Relaxed structures from a DFT study of an O vacancy holding one H in amorphous In-Zn oxide (In:Zn = 1:2)

They can include metastable forms and reference structures, such as a clean host or a free molecule. Learned potentials proposed many of the starting structures, and made any amorphous part.

A periodic cell (HIn24O83Zn48, charge +1), relaxed in r2SCAN:
156
Lattice="12.443 0 0 0 12.443 0 0 0 12.443" pbc="T T T"
O 11.536 11.47 0.004
O 8.806 6.001 0.095
O 1.529 6.509 0.137
O 8.943 9.572 0.225
O 3.739 10.752 0.303
Zn 7.704 1.826 0.508
In 3.76 6.13 0.541
In 4.361 0.345 0.634
In 11.057 9.483 0.613
O 2.139 0.276 1.057
O 4.778 2.359 1.12
O 4.122 8.194 1.054
Zn 0.7 1.619 1.188
O 8.459 0.092 1.339
O 11.086 1.978 1.263
Zn 6.074 7.817 1.445
O 0.729 9.602 1.383
O 11.255 7.525 1.484
O 6.516 10.363 1.471
O 5.786 5.783 1.573
O 0.761 3.741 1.706
Zn 3.166 3.237 1.772
In 7.85 5.17 1.915
In 1.009 7.562 1.871
In 10.502 12.432 1.864
O 7.595 3.012 2.096
In 8.333 9.608 2.311
In 4.089 10.011 2.327
Zn 11.323 3.593 2.358
O 3.267 5.145 2.438
O 7.801 7.599 2.425
O 10.35 10.283 2.56
Zn 6.753 11.925 2.665
O 4.569 12.094 2.73
O 0.029 0.065 2.822
Zn 5.763 2.495 2.777
O 9.811 4.851 2.756
Zn 10.639 6.587 3.034
Zn 2.526 0.16 3.054
Zn 0.563 10.62 3.07
O 2.496 2.07 3.236
Zn 1.491 4.794 3.191
O 0.107 6.163 3.319
O 2.384 7.702 3.505
Zn 8.363 1.83 3.589
In 5.019 5.487 3.568
O 5.141 8.898 3.728
O 6.561 1.02 3.826
O 2.441 10.776 3.805
O 9.902 0.649 3.959
O 7.771 10.721 4.032
O 7.136 5.329 4.095
O 11.438 3.181 4.3
O 4.931 3.485 4.33
Zn 7.97 7.083 4.346
O 0.035 9.281 4.404
Zn 10.585 9.436 4.377
In 11.963 1.117 4.56
Zn 9.597 4.102 4.577
O 9.941 7.538 4.564
Zn 4.952 0.294 4.729
In 0.78 7.384 4.866
Zn 6.36 9.734 5.008
O 1.864 4.709 5.116
In 3.709 8.229 5.071
Zn 8.964 11.82 5.128
In 2.896 2.763 5.152
O 8.282 2.888 5.255
Zn 6.555 3.763 5.43
O 4.668 6.331 5.505
Zn 1.409 10.304 5.618
O 7.332 8.187 5.774
O 0.178 11.853 5.762
O 0.871 2.126 5.922
O 5.55 11.288 5.899
O 3.662 0.992 6.046
In 12.362 4.173 5.979
O 10.006 10.355 5.984
O 10.238 4.844 6.238
Zn 10.537 6.762 6.29
O 1.93 8.463 6.307
Zn 3.28 5.386 6.487
O 0.031 6.329 6.505
Zn 6.14 7.096 6.843
O 4.724 8.812 6.801
Zn 8.676 9.165 6.787
O 8.555 0.096 6.967
Zn 8.062 1.949 6.955
Zn 11.225 11.325 7.121
In 1.362 0.512 7.23
O 6.235 2.794 7.23
O 3.207 3.605 7.171
Zn 6.789 11.88 7.277
In 4.265 10.759 7.51
O 7.36 5.427 7.585
O 2.188 11.021 7.577
O 9.742 7.779 7.68
Zn 9.131 4.421 7.757
Zn 1.3 7.25 7.784
In 4.379 1.955 7.93
O 7.577 10.209 8.048
O 12.21 3.7 8.085
O 3.041 6.419 8.144
O 11.865 0.396 8.188
O 9.149 2.596 8.431
O 5.288 0.051 8.459
Zn 11.094 2.134 8.489
Zn 1.714 3.408 8.509
Zn 4.176 7.926 8.537
Zn 6.194 4.275 8.573
O 2.363 1.588 8.74
Zn 8.287 6.793 8.721
Zn 8.946 11.344 8.779
O 6.123 7.488 8.872
O 10.8 10.512 9.015
O 0.064 7.253 9.267
O 9.698 5.385 9.444
O 3.962 9.673 9.377
In 11.83 5.225 9.526
In 10.637 8.468 9.479
Zn 2.087 10.38 9.494
O 4.708 3.688 9.629
Zn 6.913 9.211 9.587
Zn 3.365 5.283 9.797
O 1.483 4.715 9.961
O 8.604 8.184 10.073
Zn 8.908 1.644 10.198
O 10.913 1.64 10.387
In 11.48 12.088 10.378
Zn 5.451 12.334 10.392
H 6.967 5.127 10.464
O 1.172 11.83 10.495
O 8.821 12.169 10.481
Zn 6.034 6.49 10.636
Zn 1.997 1.201 10.659
O 6.124 10.504 10.81
O 4.111 6.698 10.925
Zn 8.659 4.737 11.026
O 3.92 1.028 11.068
Zn 0.879 7.711 11.101
O 1.981 9.257 11.112
O 11.348 8.12 11.42
Zn 4.434 2.889 11.451
In 4.424 9.134 11.503
O 11.496 4.745 11.622
O 8.72 2.92 11.651
O 0.851 2.272 11.751
Zn 10.93 2.75 11.933
O 6.339 7.938 11.893
Zn 8.29 7.853 11.972
O 6.375 0.566 12.084
In 1.15 4.328 12.088
In 7.642 11.256 12.141
O 3.253 4.173 12.295
Zn 10.768 6.38 12.44
In 1.556 10.965 12.424

A periodic cell (HIn24O83Zn48, charge +1), relaxed in HSE06:
156
Lattice="12.443 0 0 0 12.443 0 0 0 12.443" pbc="T T T"
O 8.807 6.001 0.112
O 1.53 6.519 0.143
O 8.956 9.581 0.217
O 3.723 10.747 0.321
Zn 7.725 1.823 0.505
In 3.76 6.146 0.549
In 4.353 0.337 0.639
In 11.056 9.483 0.605
O 2.123 0.271 1.039
O 4.751 2.348 1.123
O 4.119 8.205 1.055
Zn 0.699 1.629 1.166
O 8.488 0.098 1.327
O 11.099 1.976 1.26
O 0.723 9.601 1.375
O 6.552 10.369 1.449
O 11.26 7.532 1.477
Zn 6.071 7.842 1.456
O 5.793 5.801 1.586
O 0.775 3.753 1.702
Zn 3.162 3.255 1.777
In 7.851 5.169 1.927
In 1.001 7.568 1.861
In 10.509 12.437 1.866
O 7.59 3.021 2.089
In 8.347 9.628 2.294
Zn 11.336 3.585 2.367
O 3.278 5.166 2.443
O 7.804 7.634 2.427
In 4.001 10.001 2.35
O 10.356 10.287 2.552
Zn 6.73 11.906 2.656
O 4.552 12.071 2.724
O 0.017 0.069 2.833
Zn 5.762 2.49 2.762
O 9.813 4.85 2.76
Zn 2.506 0.173 3.03
Zn 10.646 6.586 3.027
Zn 0.533 10.616 3.059
O 2.496 2.079 3.242
Zn 1.5 4.813 3.195
O 0.122 6.186 3.312
O 2.369 7.746 3.494
Zn 8.35 1.817 3.583
In 5.032 5.475 3.564
O 5.097 8.927 3.731
O 6.55 1.008 3.805
O 2.412 10.788 3.782
O 9.907 0.649 3.963
O 7.772 10.716 4.021
O 7.14 5.34 4.082
O 11.448 3.174 4.308
O 4.935 3.488 4.318
Zn 7.972 7.099 4.336
O 0.02 9.298 4.417
Zn 10.571 9.434 4.381
In 11.96 1.113 4.565
Zn 9.608 4.098 4.585
O 9.948 7.532 4.563
Zn 4.954 0.274 4.726
In 0.773 7.416 4.85
Zn 6.353 9.736 4.989
O 1.861 4.684 5.12
In 3.707 8.208 5.077
Zn 8.958 11.817 5.128
In 2.886 2.754 5.152
O 8.281 2.884 5.243
Zn 6.553 3.743 5.422
O 4.661 6.324 5.488
Zn 1.413 10.315 5.603
O 7.327 8.194 5.769
O 0.178 11.861 5.77
O 0.864 2.113 5.927
O 5.537 11.273 5.912
O 3.67 1.003 6.029
In 12.367 4.17 5.98
O 9.998 10.356 5.99
O 10.257 4.838 6.243
Zn 10.541 6.758 6.292
O 1.931 8.467 6.289
Zn 3.283 5.376 6.487
O 0.041 6.335 6.468
Zn 6.143 7.112 6.847
O 4.706 8.797 6.808
Zn 8.674 9.156 6.798
Zn 8.074 1.947 6.948
O 8.53 0.089 6.966
Zn 11.232 11.314 7.121
In 1.355 0.509 7.236
O 6.232 2.774 7.231
O 3.219 3.593 7.165
Zn 6.777 11.857 7.293
In 4.265 10.738 7.519
O 7.369 5.415 7.599
O 2.204 11.033 7.573
O 9.747 7.772 7.689
Zn 9.149 4.422 7.767
Zn 1.292 7.237 7.766
In 4.375 1.937 7.904
O 12.219 3.707 8.085
O 3.034 6.417 8.14
O 7.581 10.198 8.063
O 11.875 0.382 8.195
O 9.167 2.589 8.419
O 5.271 0.041 8.461
Zn 11.111 2.128 8.498
Zn 1.726 3.407 8.506
Zn 6.199 4.251 8.571
Zn 4.175 7.918 8.555
O 2.369 1.583 8.728
Zn 8.294 6.775 8.736
Zn 8.944 11.341 8.788
O 6.121 7.481 8.874
O 10.796 10.506 9.032
O 0.053 7.245 9.259
O 3.963 9.669 9.39
In 11.846 5.222 9.533
O 9.723 5.376 9.453
In 10.629 8.461 9.483
Zn 2.099 10.393 9.5
O 4.71 3.698 9.639
Zn 6.915 9.202 9.6
Zn 3.369 5.288 9.808
O 1.487 4.712 9.964
O 8.609 8.168 10.081
Zn 8.917 1.643 10.191
O 10.917 1.605 10.388
In 11.502 12.073 10.373
Zn 5.45 12.335 10.401
H 6.979 5.134 10.464
O 1.177 11.835 10.502
O 8.761 12.178 10.473
Zn 6.027 6.504 10.649
Zn 2.005 1.2 10.657
O 6.12 10.502 10.822
O 4.108 6.705 10.939
Zn 8.675 4.737 11.041
O 3.92 1.027 11.084
Zn 0.878 7.721 11.097
O 1.968 9.271 11.112
O 11.345 8.123 11.413
Zn 4.43 2.893 11.461
In 4.44 9.154 11.524
O 8.736 2.914 11.644
O 11.515 4.749 11.62
O 0.857 2.295 11.738
Zn 10.959 2.738 11.92
O 6.337 7.952 11.9
Zn 8.287 7.86 11.984
O 6.362 0.558 12.112
In 1.162 4.34 12.091
In 7.641 11.264 12.144
O 3.256 4.197 12.301
Zn 10.769 6.383 12.434
In 1.549 10.959 12.42
O 11.54 11.457 12.433

A periodic cell (HIn24O83Zn48, net moment 1 μB), relaxed in r2SCAN:
156
Lattice="12.443 0 0 0 12.443 0 0 0 12.443" pbc="T T T"
Zn 10.697 6.381 0.034
O 11.559 11.445 0.004
O 3.093 4.13 0.106
O 8.754 5.999 0.101
O 1.479 6.517 0.22
O 8.944 9.526 0.187
In 4.292 0.42 0.491
Zn 7.72 1.904 0.527
In 11.042 9.472 0.621
In 3.658 6.027 0.725
O 2.225 0.073 0.925
O 4.112 8.142 1.019
O 4.795 2.385 1.137
Zn 6.133 7.582 1.139
Zn 0.812 1.44 1.332
O 11.048 1.96 1.31
O 6.62 10.467 1.35
O 8.464 0.189 1.361
O 0.778 9.637 1.401
O 11.233 7.533 1.518
O 5.723 5.712 1.596
O 0.79 3.692 1.829
In 4.602 10.018 1.842
Zn 3.133 3.146 1.922
In 7.859 5.181 1.936
In 0.946 7.606 1.934
In 10.517 12.424 1.892
O 7.597 3.075 2.092
O 7.735 7.586 2.32
In 8.305 9.579 2.274
Zn 11.357 3.546 2.381
O 4.62 12.008 2.438
O 10.294 10.296 2.511
O 3.272 5.095 2.605
O 9.843 4.826 2.746
O 0.082 0.072 2.787
Zn 5.75 2.621 2.805
Zn 6.668 11.969 2.768
Zn 10.639 6.558 3.062
Zn 0.891 10.724 3.076
Zn 1.471 4.794 3.283
O 2.624 1.941 3.359
O 0.093 6.166 3.384
Zn 8.416 1.86 3.531
O 2.368 7.656 3.505
O 5.17 9.103 3.617
In 5.002 5.563 3.688
Zn 3.229 0.105 3.752
O 6.596 1.141 3.777
O 9.922 0.639 3.936
O 7.713 10.707 3.943
O 7.139 5.427 4.07
O 11.511 3.138 4.317
Zn 7.918 7.203 4.286
O 0.086 9.305 4.264
Zn 10.651 9.456 4.293
O 2.503 10.772 4.276
O 5.034 3.552 4.468
O 9.897 7.559 4.528
In 12.014 1.083 4.56
Zn 9.697 4.056 4.556
In 3.532 8.755 4.833
In 0.79 7.423 4.9
Zn 8.924 11.761 5.028
Zn 6.261 9.868 5.093
O 8.351 2.895 5.221
O 1.899 4.659 5.189
In 2.977 2.736 5.302
Zn 5.691 1.143 5.482
O 4.578 6.59 5.5
Zn 6.78 4.032 5.583
O 3.728 0.766 5.687
O 7.209 8.228 5.729
Zn 1.141 10.37 5.796
O 9.959 10.261 5.882
O 5.947 11.657 5.931
O 12.364 11.893 5.886
O 0.936 2.086 5.964
In 12.407 4.141 6.008
O 10.305 4.782 6.225
Zn 10.544 6.699 6.211
O 1.806 8.567 6.362
Zn 3.245 5.537 6.456
O 0.039 6.323 6.497
O 4.534 9.437 6.539
Zn 6.204 6.85 6.688
Zn 8.702 9.042 6.684
Zn 8.177 1.817 6.854
O 6.237 2.441 6.909
O 8.694 12.434 6.885
In 4.104 11.489 6.963
O 3.377 3.736 7.231
O 7.404 5.326 7.194
Zn 10.689 11.472 7.202
In 1.051 0.523 7.415
Zn 7.005 11.647 7.531
O 9.738 7.659 7.619
O 2.136 11.147 7.603
Zn 9.077 4.323 7.662
Zn 1.216 7.324 7.794
Zn 4.208 8.234 8.029
Zn 5.072 3.322 8.123
O 12.286 3.688 8.085
O 3.019 6.637 8.1
O 7.703 9.944 8.068
O 11.577 0.365 8.285
O 9.15 2.534 8.365
Zn 11.104 2.215 8.526
Zn 1.847 3.412 8.538
Zn 8.29 6.568 8.562
O 5.933 7.342 8.656
O 5.356 12.133 8.682
O 2.124 1.582 8.785
O 10.657 10.406 9.142
O 0.019 7.175 9.296
O 9.705 5.237 9.379
In 10.604 8.344 9.437
Zn 2.13 10.416 9.424
Zn 8.708 10.858 9.404
Zn 6.88 8.825 9.525
O 3.978 9.571 9.466
In 11.811 5.136 9.552
Zn 3.202 5.481 9.683
O 4.687 4.101 9.831
In 5.819 1.297 10.001
O 1.454 4.687 10.034
O 8.605 7.88 9.996
Zn 8.963 1.722 10.157
H 7.075 5.169 10.332
Zn 5.077 10.988 10.292
O 10.988 1.784 10.425
Zn 5.844 6.248 10.402
O 1.104 11.809 10.409
In 11.357 12.125 10.39
O 6.904 10.481 10.538
O 9.088 12.267 10.628
Zn 1.907 1.233 10.652
O 3.918 1.304 11.008
Zn 8.58 4.767 10.985
O 3.981 6.556 11.082
Zn 0.753 7.618 11.149
O 1.847 9.199 11.059
O 11.274 8.076 11.436
In 3.954 8.649 11.392
Zn 4.317 3.166 11.528
O 6.249 7.845 11.632
O 8.725 2.954 11.653
O 11.465 4.749 11.682
O 0.895 2.189 11.945
Zn 8.228 7.852 11.888
O 6.43 0.668 11.958
Zn 10.834 2.763 12.033
O 4.123 10.753 12.12
In 1.059 4.263 12.182
In 7.769 11.387 12.188
In 1.42 10.953 12.317

A periodic cell (HIn24O83Zn48, net moment 1 μB), relaxed in HSE06:
156
Lattice="12.443 0 0 0 12.443 0 0 0 12.443" pbc="T T T"
Zn 10.695 6.376 0.031
O 3.103 4.158 0.107
O 8.752 5.996 0.116
O 1.49 6.537 0.23
O 8.937 9.534 0.193
In 4.264 0.411 0.486
Zn 7.758 1.905 0.509
In 11.018 9.461 0.63
In 3.669 6.036 0.733
O 2.196 0.072 0.869
O 4.124 8.139 1.016
O 4.755 2.363 1.142
Zn 6.141 7.558 1.133
O 8.514 0.202 1.317
Zn 0.794 1.442 1.316
O 11.088 1.952 1.314
O 0.756 9.631 1.411
O 6.628 10.512 1.353
O 11.236 7.53 1.514
O 5.734 5.7 1.606
O 0.813 3.724 1.829
In 4.626 10.015 1.806
Zn 3.118 3.162 1.93
In 7.866 5.164 1.942
In 0.939 7.61 1.933
In 10.524 12.424 1.898
O 7.591 3.071 2.076
O 7.729 7.622 2.321
In 8.292 9.604 2.265
Zn 11.384 3.541 2.39
O 4.576 11.992 2.421
O 10.279 10.295 2.509
O 3.287 5.119 2.61
O 9.849 4.816 2.744
O 0.074 0.066 2.797
Zn 5.746 2.609 2.787
Zn 6.604 11.946 2.813
Zn 10.644 6.55 3.057
Zn 0.865 10.71 3.09
Zn 1.487 4.826 3.293
O 2.616 1.946 3.371
O 0.103 6.19 3.386
Zn 8.401 1.845 3.521
O 2.344 7.69 3.51
O 5.131 9.148 3.612
In 5.017 5.543 3.693
Zn 3.218 0.109 3.761
O 6.583 1.134 3.773
O 9.924 0.637 3.926
O 7.699 10.702 3.943
O 7.153 5.427 4.053
O 11.526 3.127 4.323
Zn 7.921 7.21 4.274
O 0.063 9.315 4.29
Zn 10.629 9.444 4.292
O 2.47 10.787 4.294
O 5.042 3.543 4.457
O 9.902 7.543 4.527
In 12.011 1.079 4.56
Zn 9.714 4.045 4.558
In 3.494 8.816 4.811
In 0.779 7.449 4.9
Zn 8.919 11.758 5.018
Zn 6.246 9.853 5.098
O 8.362 2.884 5.206
O 1.895 4.639 5.195
In 2.96 2.727 5.306
Zn 5.684 1.154 5.489
O 4.606 6.55 5.498
Zn 6.797 4.021 5.569
O 3.726 0.77 5.692
O 7.213 8.227 5.725
Zn 1.121 10.379 5.814
O 9.944 10.262 5.876
O 5.93 11.657 5.933
O 12.35 11.909 5.892
O 0.926 2.077 5.971
In 12.413 4.136 6.011
O 10.328 4.772 6.222
Zn 10.546 6.69 6.214
Zn 3.252 5.531 6.449
O 1.79 8.575 6.363
O 0.048 6.323 6.475
O 4.502 9.445 6.524
Zn 6.219 6.839 6.684
Zn 8.704 9.034 6.693
Zn 8.188 1.825 6.859
O 6.249 2.442 6.913
O 8.684 12.438 6.874
In 4.101 11.496 6.962
O 3.371 3.725 7.224
O 7.434 5.326 7.193
Zn 10.668 11.481 7.193
In 1.037 0.523 7.42
Zn 7.002 11.639 7.518
O 9.751 7.656 7.625
O 2.144 11.17 7.609
Zn 9.106 4.322 7.668
Zn 1.213 7.307 7.785
Zn 4.2 8.238 8.022
Zn 5.071 3.338 8.109
O 12.287 3.701 8.087
O 3.015 6.631 8.094
O 7.702 9.948 8.068
O 11.575 0.35 8.286
O 9.173 2.532 8.363
Zn 11.125 2.208 8.536
Zn 1.847 3.408 8.539
Zn 8.311 6.554 8.573
O 5.924 7.35 8.644
O 5.348 12.119 8.689
O 2.081 1.579 8.799
O 10.656 10.386 9.148
O 0.016 7.176 9.3
O 9.736 5.239 9.383
In 10.608 8.333 9.438
Zn 2.139 10.441 9.439
Zn 8.712 10.828 9.424
Zn 6.891 8.816 9.515
O 3.966 9.559 9.483
In 11.833 5.14 9.558
Zn 3.22 5.486 9.688
O 4.699 4.089 9.835
In 5.785 1.27 10.012
O 1.465 4.695 10.034
O 8.616 7.88 9.995
Zn 8.994 1.722 10.159
H 7.1 5.189 10.292
Zn 5.104 10.951 10.295
O 11.013 1.751 10.426
Zn 5.851 6.274 10.404
O 1.078 11.8 10.417
In 11.341 12.101 10.378
O 6.931 10.468 10.549
O 9.089 12.262 10.62
Zn 1.881 1.223 10.667
O 3.906 1.298 11.015
Zn 8.599 4.768 10.991
O 3.985 6.57 11.092
O 1.842 9.215 11.087
Zn 0.744 7.635 11.157
O 11.265 8.08 11.437
In 3.925 8.65 11.404
Zn 4.303 3.161 11.532
O 8.762 2.957 11.645
O 6.26 7.844 11.639
O 11.493 4.759 11.678
O 6.43 0.675 11.946
O 0.887 2.23 11.945
Zn 8.232 7.859 11.886
Zn 10.9 2.747 12.021
O 4.165 10.739 12.126
In 1.079 4.29 12.187
In 7.775 11.407 12.186
In 1.351 10.948 12.323
O 11.549 11.417 12.437

A periodic cell (HIn24O83Zn48, charge -1), relaxed in r2SCAN:
156
Lattice="12.443 0 0 0 12.443 0 0 0 12.443" pbc="T T T"
O 11.454 11.503 0.045
O 8.786 6.017 0.085
O 1.548 6.509 0.14
O 8.919 9.572 0.234
O 3.798 10.727 0.242
Zn 7.664 1.853 0.486
In 3.765 6.092 0.501
In 11.042 9.498 0.619
In 4.353 0.353 0.653
O 4.221 8.147 1.002
O 2.143 0.218 1.106
Zn 0.669 1.555 1.138
O 11.082 1.988 1.244
O 4.785 2.356 1.151
Zn 6.162 7.653 1.278
O 8.437 0.103 1.358
O 0.717 9.62 1.392
O 5.813 5.697 1.55
O 11.249 7.527 1.464
O 6.518 10.397 1.471
O 0.8 3.72 1.717
Zn 3.15 3.228 1.781
In 10.48 0 1.876
In 7.881 5.116 1.889
In 0.999 7.568 1.856
O 7.585 2.996 2.12
In 4.424 9.985 2.172
In 8.306 9.596 2.322
Zn 11.364 3.579 2.356
O 3.289 5.166 2.435
O 7.791 7.591 2.401
O 10.311 10.282 2.565
O 9.836 4.844 2.734
Zn 6.82 11.977 2.668
O 4.578 12.057 2.727
O 12.439 0.068 2.832
Zn 5.745 2.536 2.822
Zn 10.632 6.596 3.019
Zn 2.57 0.127 3.111
Zn 0.619 10.639 3.092
Zn 1.509 4.826 3.18
O 2.564 2.044 3.256
O 0.101 6.173 3.313
O 2.359 7.711 3.495
Zn 8.346 1.85 3.617
In 5.036 5.511 3.568
O 5.171 8.904 3.746
O 6.541 1.037 3.839
O 9.871 0.646 3.975
O 7.743 10.71 4.043
O 2.386 10.855 4.001
O 7.144 5.357 4.097
O 11.443 3.172 4.294
Zn 7.96 7.113 4.33
O 4.949 3.533 4.376
O 0.008 9.306 4.405
Zn 10.564 9.472 4.389
O 9.931 7.56 4.539
In 11.938 1.109 4.576
Zn 9.609 4.1 4.56
Zn 4.956 0.316 4.75
In 0.761 7.417 4.859
In 3.673 8.307 5.034
O 1.865 4.713 5.098
Zn 6.328 9.732 5.104
In 2.908 2.769 5.164
O 8.269 2.931 5.24
Zn 8.932 11.811 5.153
Zn 6.57 3.874 5.548
O 4.661 6.388 5.494
Zn 1.361 10.352 5.674
O 7.319 8.165 5.799
O 0.083 11.885 5.832
O 0.87 2.127 5.913
O 5.589 11.352 5.922
In 12.375 4.185 5.975
O 9.984 10.355 6.014
O 3.675 1.009 6.077
O 10.281 4.881 6.183
Zn 10.54 6.793 6.273
O 1.903 8.491 6.309
Zn 3.299 5.407 6.468
O 0.039 6.354 6.496
O 4.686 8.947 6.73
Zn 6.242 6.9 6.827
Zn 8.652 9.16 6.822
Zn 8.062 1.974 6.943
O 8.555 0.115 6.972
O 6.25 2.812 7.23
O 3.182 3.634 7.161
Zn 11.168 11.361 7.198
In 1.326 0.545 7.261
Zn 6.785 11.943 7.336
In 4.224 10.852 7.491
O 7.372 5.352 7.556
O 2.141 11.055 7.609
Zn 9.175 4.471 7.719
O 9.736 7.771 7.677
Zn 1.305 7.264 7.78
In 4.406 2.034 7.959
O 12.256 3.734 8.081
O 3.056 6.458 8.116
O 7.571 10.242 8.058
O 11.879 0.421 8.291
O 9.285 2.642 8.269
Zn 4.237 7.966 8.404
O 5.256 0.078 8.474
Zn 11.131 2.175 8.541
Zn 1.736 3.438 8.538
O 2.367 1.606 8.745
Zn 8.285 6.733 8.778
O 6.135 7.487 8.803
Zn 8.906 11.362 8.852
Zn 6.531 3.95 8.977
O 10.773 10.545 9.052
O 0.07 7.271 9.264
O 3.951 9.676 9.34
In 11.817 5.23 9.545
O 9.714 5.391 9.456
In 10.65 8.485 9.458
Zn 2.068 10.374 9.507
O 4.623 3.646 9.621
Zn 6.901 9.187 9.564
H 7.07 2.313 9.705
Zn 3.411 5.291 9.73
O 1.494 4.756 9.976
O 8.629 8.231 10.04
Zn 8.673 1.832 10.112
O 10.772 1.747 10.427
Zn 5.488 12.373 10.4
Zn 6.131 6.316 10.541
O 1.117 11.793 10.543
O 8.87 12.241 10.522
In 11.383 12.193 10.452
Zn 2.008 1.142 10.633
O 6.159 10.519 10.784
O 4.183 6.638 10.907
Zn 8.23 4.834 10.97
O 3.916 0.995 11.093
Zn 0.876 7.69 11.099
O 2.013 9.219 11.116
Zn 4.396 2.878 11.427
O 11.351 8.144 11.415
In 4.448 9.07 11.413
O 0.909 2.219 11.742
O 11.525 4.759 11.655
O 8.684 3.07 11.756
O 6.364 7.904 11.768
Zn 8.312 7.86 11.915
Zn 10.68 2.874 11.976
O 6.363 0.545 12.133
In 1.14 4.279 12.077
In 7.675 11.279 12.114
O 3.231 4.131 12.334
Zn 10.729 6.378 12.411
In 1.618 10.923 12.432

A periodic cell (HIn24O83Zn48, charge -1), relaxed in HSE06:
156
Lattice="12.443 0 0 0 12.443 0 0 0 12.443" pbc="T T T"
O 11.411 11.5 0.043
O 8.789 6.017 0.109
O 1.546 6.527 0.155
O 8.915 9.578 0.23
O 3.812 10.723 0.231
Zn 7.673 1.848 0.489
In 3.754 6.11 0.508
In 4.348 0.356 0.65
In 11.031 9.503 0.615
O 4.236 8.153 0.991
O 2.141 0.195 1.1
Zn 0.668 1.543 1.134
O 4.762 2.352 1.146
O 11.09 1.988 1.252
Zn 6.171 7.636 1.264
O 8.445 0.099 1.357
O 0.708 9.627 1.378
O 11.25 7.539 1.46
O 6.53 10.401 1.46
O 5.825 5.696 1.559
O 0.816 3.74 1.723
Zn 3.143 3.245 1.783
In 10.478 0.001 1.876
In 7.884 5.11 1.908
In 0.985 7.584 1.855
O 7.584 3.001 2.116
In 4.469 9.988 2.142
In 8.306 9.609 2.31
Zn 11.384 3.571 2.373
O 3.303 5.186 2.436
O 7.789 7.62 2.401
O 10.3 10.281 2.558
O 9.839 4.841 2.744
O 4.581 12.047 2.705
Zn 6.829 11.982 2.658
O 12.422 0.075 2.834
Zn 5.74 2.533 2.805
Zn 10.634 6.596 3.012
Zn 2.585 0.131 3.101
Zn 0.621 10.646 3.084
Zn 1.522 4.861 3.185
O 2.573 2.048 3.259
O 0.105 6.197 3.31
O 2.337 7.728 3.492
Zn 8.34 1.848 3.618
In 5.047 5.503 3.567
O 5.138 8.925 3.745
O 6.536 1.04 3.825
O 9.871 0.644 3.976
O 7.737 10.708 4.032
O 2.361 10.886 4.016
O 7.147 5.366 4.085
O 11.45 3.16 4.308
Zn 7.959 7.127 4.321
O 4.949 3.538 4.361
O 12.438 9.321 4.402
Zn 10.553 9.472 4.387
O 9.934 7.554 4.54
In 11.932 1.101 4.577
Zn 9.621 4.099 4.574
Zn 4.978 0.317 4.763
In 0.745 7.448 4.85
In 3.66 8.301 5.024
O 1.858 4.687 5.1
Zn 6.315 9.732 5.092
In 2.893 2.758 5.164
O 8.273 2.929 5.239
Zn 8.922 11.809 5.155
Zn 6.561 3.838 5.53
O 4.652 6.389 5.476
Zn 1.358 10.369 5.669
O 7.312 8.17 5.795
O 0.066 11.895 5.846
O 0.864 2.111 5.917
O 5.584 11.346 5.934
In 12.38 4.178 5.978
O 9.971 10.354 6.013
O 3.695 1.029 6.067
O 10.301 4.871 6.193
Zn 10.543 6.785 6.275
O 1.891 8.498 6.295
Zn 3.297 5.4 6.463
O 0.048 6.355 6.466
O 4.649 8.96 6.715
Zn 6.26 6.89 6.825
Zn 8.652 9.149 6.828
Zn 8.07 1.976 6.949
O 8.534 0.112 6.976
O 6.242 2.798 7.226
O 3.181 3.625 7.152
Zn 11.163 11.349 7.202
In 1.298 0.547 7.276
Zn 6.776 11.922 7.353
In 4.213 10.852 7.488
O 7.389 5.35 7.562
O 2.145 11.076 7.614
Zn 9.194 4.466 7.732
O 9.748 7.768 7.682
Zn 1.295 7.256 7.763
In 4.398 2.029 7.944
O 12.262 3.737 8.083
O 3.048 6.459 8.107
O 7.579 10.234 8.07
O 11.872 0.408 8.305
O 9.29 2.635 8.28
Zn 4.232 7.973 8.388
O 5.236 0.074 8.474
Zn 1.744 3.435 8.537
Zn 11.137 2.172 8.56
O 2.36 1.598 8.739
Zn 8.3 6.713 8.79
O 6.122 7.486 8.79
Zn 8.91 11.352 8.86
Zn 6.517 3.936 8.964
O 10.774 10.532 9.063
O 0.066 7.266 9.263
O 3.952 9.679 9.341
O 9.749 5.388 9.458
In 10.647 8.475 9.46
Zn 2.078 10.392 9.514
O 4.607 3.645 9.612
In 11.837 5.227 9.552
Zn 6.905 9.173 9.566
H 7.053 2.302 9.71
Zn 3.407 5.305 9.737
O 1.494 4.751 9.983
O 8.637 8.216 10.04
Zn 8.681 1.823 10.116
O 10.795 1.722 10.438
Zn 5.484 12.372 10.403
Zn 6.119 6.327 10.539
O 8.856 12.238 10.524
In 11.382 12.176 10.46
Zn 2.008 1.134 10.635
O 1.11 11.786 10.569
O 6.166 10.518 10.785
O 4.174 6.651 10.921
Zn 8.251 4.823 10.991
O 3.916 0.997 11.102
Zn 0.873 7.702 11.102
O 2.018 9.223 11.114
Zn 4.386 2.887 11.425
O 11.346 8.152 11.412
In 4.459 9.071 11.407
O 11.544 4.762 11.655
O 0.939 2.232 11.757
O 8.699 3.051 11.754
O 6.366 7.914 11.758
Zn 8.313 7.86 11.914
Zn 10.694 2.86 11.976
O 6.359 0.536 12.149
In 1.149 4.282 12.086
In 7.674 11.283 12.11
O 3.234 4.159 12.333
Zn 10.734 6.377 12.411
In 1.646 10.903 12.434
